Relaxed point defects in MgTe (P63mc)

Each is one defect in a periodic cell, named by the atoms that it adds and removes. Nearby atoms may have rearranged, and its site needn't be the most stable one. Unless it was free, the lattice is the bulk crystal's, which may come from another functional.

Li in place of one Mg atom (LiMg47Te48, charge -1), relaxed in r2SCAN:
96
Lattice="0 0 14.9062 13.7344 7.9296 0 0 15.8592 0" pbc="T T T"
Li 13.723 10.552 0.021
Mg 9.149 18.487 0
Te 0.007 2.643 2.793
Te 2.287 6.61 2.801
Te 6.865 6.602 2.806
Te 11.44 6.615 2.806
Te -0.001 10.578 2.808
Te 4.581 10.573 2.807
Te 9.157 10.563 2.799
Te 2.295 14.541 2.804
Te 6.877 14.528 2.808
Te 11.456 14.535 2.802
Te 4.582 18.492 2.806
Te 9.159 18.5 2.81
Mg 2.249 1.345 3.721
Mg 0.008 5.235 3.716
Mg 4.568 5.278 3.711
Mg 9.165 5.29 3.718
Mg 2.288 9.243 3.714
Mg 6.877 9.251 3.716
Mg 11.493 9.283 3.719
Mg -0.001 13.231 3.713
Mg 4.571 13.222 3.716
Mg 9.174 13.203 3.713
Mg 6.863 17.177 3.717
Mg 11.448 17.166 3.716
Te 0.005 5.296 6.534
Te 4.58 5.287 6.524
Te 11.445 9.25 6.537
Te 2.291 9.251 6.526
Te 6.87 9.251 6.528
Te 0.003 13.213 6.527
Te 4.58 13.216 6.528
Te 9.158 13.214 6.526
Te 2.301 17.175 6.538
Te 6.873 17.178 6.528
Te 11.446 17.178 6.527
Te 9.16 21.142 6.529
Mg 0.007 2.646 7.462
Mg 2.289 6.607 7.46
Mg 6.87 6.606 7.45
Mg 11.45 6.612 7.458
Mg 0.001 10.573 7.453
Mg 4.58 10.573 7.45
Mg 9.164 10.571 7.46
Mg 2.29 14.54 7.462
Mg 6.872 14.534 7.453
Mg 11.452 14.532 7.458
Mg 4.581 18.501 7.458
Mg 9.16 18.5 7.455
Te 0.007 2.643 10.254
Te 2.287 6.61 10.259
Te 6.864 6.6 10.257
Te 11.446 6.609 10.255
Te -0.001 10.578 10.259
Te 4.581 10.573 10.256
Te 9.159 10.568 10.257
Te 2.291 14.539 10.258
Te 6.877 14.528 10.259
Te 11.451 14.537 10.256
Te 4.588 18.498 10.257
Te 9.16 18.499 10.261
Mg 2.292 1.327 11.24
Mg 0.001 5.278 11.241
Mg 4.57 5.28 11.197
Mg 9.161 5.288 11.191
Mg 2.287 9.249 11.189
Mg 6.873 9.248 11.187
Mg 11.459 9.254 11.239
Mg -0.001 13.226 11.198
Mg 4.575 13.219 11.189
Mg 9.169 13.206 11.197
Mg 6.869 17.174 11.194
Mg 11.449 17.173 11.194
Te 2.255 1.323 13.997
Te 4.562 5.272 13.996
Te 2.281 9.25 13.989
Te 6.845 9.238 13.988
Te 11.459 9.252 13.996
Te 4.574 13.199 13.99
Te 9.148 13.203 13.997
Te 13.728 13.167 13.996
Te 6.865 17.169 13.994
Te 11.434 17.171 13.995
Te 9.141 21.125 13.993
Te 13.722 21.138 13.998
Mg 2.228 6.577 14.881
Mg 6.846 6.59 14.9
Mg 11.424 6.651 14.889
Mg 9.187 10.526 14.88
Mg 4.567 10.564 14.904
Mg 6.867 14.523 14.902
Mg 11.49 14.498 14.885
Mg 2.286 14.579 14.885
Mg 4.522 18.457 14.89
Mg 13.724 18.502 14.902

Li in place of one Mg atom (LiMg47Te48, charge +1), relaxed in r2SCAN:
96
Lattice="0 0 14.9062 13.7344 7.9296 0 0 15.8592 0" pbc="T T T"
Mg 2.237 6.627 0.027
Mg 6.864 6.648 0.049
Mg 4.524 10.64 0
Mg 2.118 14.382 0.02
Mg 6.833 14.589 0.047
Mg 9.182 18.574 0.022
Mg 11.608 22.316 0.03
Mg 11.461 14.554 0.051
Mg 13.723 18.303 0.065
Mg 4.997 2.943 0.232
Mg 8.65 10.891 0.266
Li 13.716 11.021 0.332
Te 2.287 6.593 2.822
Te 6.841 6.586 2.835
Te 4.578 10.577 2.8
Te 2.26 14.519 2.795
Te 6.861 14.521 2.835
Te 11.408 14.519 2.845
Te 13.717 18.447 2.844
Te 9.125 18.501 2.815
Te 11.447 22.458 2.804
Te 9.146 10.535 2.905
Te 13.713 10.605 2.945
Te 4.54 18.46 2.883
Mg 2.297 9.23 3.739
Mg 4.554 13.211 3.737
Mg 9.152 21.139 3.739
Mg 13.721 21.102 3.731
Mg 2.198 1.285 3.766
Mg 4.548 5.274 3.782
Mg 6.811 9.219 3.796
Mg 11.49 9.224 3.773
Mg 9.144 13.209 3.803
Mg 13.72 13.241 3.787
Mg 6.874 17.156 3.784
Mg 11.406 17.157 3.757
Te 9.136 5.284 6.533
Te 2.302 9.26 6.532
Te 4.569 13.217 6.531
Te 11.399 17.192 6.549
Te 13.719 21.111 6.521
Te 4.568 5.254 6.579
Te 6.854 9.243 6.59
Te 11.411 9.222 6.562
Te 9.136 13.186 6.594
Te 13.717 13.3 6.566
Te 2.286 17.153 6.551
Te 6.844 17.18 6.582
Mg 13.716 10.618 7.309
Mg 2.262 14.505 7.433
Mg 13.721 18.469 7.44
Mg 11.441 22.431 7.438
Mg 2.302 6.631 7.471
Mg 6.858 6.59 7.475
Mg 9.155 10.546 7.527
Mg 4.565 10.586 7.472
Mg 6.849 14.531 7.472
Mg 11.405 14.564 7.484
Mg 4.545 18.477 7.515
Mg 9.134 18.516 7.482
Te 13.729 10.699 10.101
Te 2.252 14.476 10.231
Te 13.721 18.425 10.236
Te 11.462 22.404 10.239
Te 2.31 6.619 10.264
Te 6.86 6.583 10.283
Te 4.591 10.587 10.278
Te 6.862 14.52 10.28
Te 11.399 14.55 10.278
Te 4.492 18.438 10.347
Te 9.13 18.516 10.287
Te 9.23 10.508 10.354
Mg 2.103 1.268 11.028
Mg 11.624 9.195 11.033
Mg 6.875 9.24 11.141
Mg 6.845 17.174 11.15
Mg 4.561 5.255 11.151
Mg 9.157 5.293 11.202
Mg 2.3 9.249 11.182
Mg 4.562 13.227 11.176
Mg 9.15 13.182 11.168
Mg 13.72 13.294 11.184
Mg 11.414 17.175 11.204
Mg 13.725 21.045 11.153
Te 1.407 1.089 13.833
Te 12.332 9.023 13.837
Te 13.726 20.866 13.948
Te 4.562 5.35 13.972
Te 9.183 5.383 14.01
Te 2.325 9.24 13.982
Te 6.825 9.272 13.97
Te 4.533 13.308 13.995
Te 9.133 13.281 13.988
Te 13.714 13.332 13.951
Te 6.878 17.21 13.976
Te 11.377 17.163 14.002
